Relaxed crystal structures

AgTiO3 (Pbcm), relaxed in r2SCAN:
{"group": "Pbcm", "cell": {"a": 6.08, "b": 5.582, "c": 7.181}, "sites": [["Ag", "4c", 0.15, 0.25, 0], ["Ti", "4d", 0.3207, 0.7081, 0.25], ["O", "4c", 0.7748, 0.25, 0], ["O", "4d", 0.1233, 0.4373, 0.25], ["O", "4d", 0.4243, 0.0513, 0.25]]}

AgRhO3 (R-3c), relaxed in r2SCAN:
{"group": "R-3c", "cell": {"a": 5.435, "c": 13.08}, "sites": [["Ag", "6a", 0, 0, 0.25], ["Rh", "6b", 0, 0, 0], ["O", "18e", 0.5991, 0, 0.25]]}

Ag3Rh4O8 (R-3m), relaxed in r2SCAN:
{"group": "R-3m", "cell": {"a": 6.156, "c": 18.57}, "sites": [["Ag", "9e", 0.5, 0, 0], ["Rh", "3b", 0, 0, 0.5], ["Rh", "9d", 0.5, 0, 0.5], ["O", "6c", 0, 0, 0.1176], ["O", "18h", 0.4998, 0.5002, 0.1126]]}

Ag6HgO8 (Fm-3m), relaxed in r2SCAN:
{"group": "Fm-3m", "cell": {"a": 9.931}, "sites": [["Hg", "4a", 0, 0, 0], ["Ag", "24d", 0, 0.25, 0.25], ["O", "32f", 0.1429, 0.1429, 0.1429]]}

NaAg6O8 (Fm-3m), relaxed in r2SCAN:
{"group": "Fm-3m", "cell": {"a": 9.811}, "sites": [["Na", "4a", 0, 0, 0], ["Ag", "24d", 0, 0.25, 0.25], ["O", "32f", 0.1432, 0.1432, 0.1432]]}

Ag6CdO8 (Fm-3m), relaxed in r2SCAN:
{"group": "Fm-3m", "cell": {"a": 9.884}, "sites": [["Cd", "4a", 0, 0, 0], ["Ag", "24d", 0, 0.25, 0.25], ["O", "32f", 0.141, 0.141, 0.141]]}

BaAg6O8 (Fm-3m), relaxed in r2SCAN:
{"group": "Fm-3m", "cell": {"a": 10.133}, "sites": [["Ba", "4a", 0, 0, 0], ["Ag", "24d", 0, 0.25, 0.25], ["O", "32f", 0.1495, 0.1495, 0.1495]]}

SrAg6O8 (Fm-3m), relaxed in r2SCAN:
{"group": "Fm-3m", "cell": {"a": 10.013}, "sites": [["Sr", "4a", 0, 0, 0], ["Ag", "24d", 0, 0.25, 0.25], ["O", "32f", 0.1457, 0.1457, 0.1457]]}

SrAg6O8 (Fm-3m), relaxed in r2SCANh:
{"group": "Fm-3m", "cell": {"a": 9.98}, "sites": [["Sr", "4a", 0, 0, 0], ["Ag", "24d", 0, 0.25, 0.25], ["O", "32f", 0.146, 0.146, 0.146]]}

SrAg6O8 (Pm-3), relaxed in r2SCAN:
{"group": "Pm-3", "cell": {"a": 5.92}, "sites": [["Sr", "1a", 0, 0, 0], ["Ag", "6f", 0.2602, 0, 0.5], ["O", "8i", 0.2454, 0.2454, 0.2454]]}

SrAg6O8 (C2/m), relaxed in r2SCAN:
{"group": "C2/m", "cell": {"a": 6.615, "b": 5.93, "c": 11.81, "beta": 104.09}, "sites": [["Sr", "2a", 0, 0, 0], ["Ag", "4i", 0.3812, 0, 0.2491], ["Ag", "4i", 0.8584, 0, 0.2499], ["Ag", "4f", 0.25, 0.25, 0.5], ["O", "8j", 0.3049, 0.2487, 0.1305], ["O", "8j", 0.4415, 0.2496, 0.3719]]}
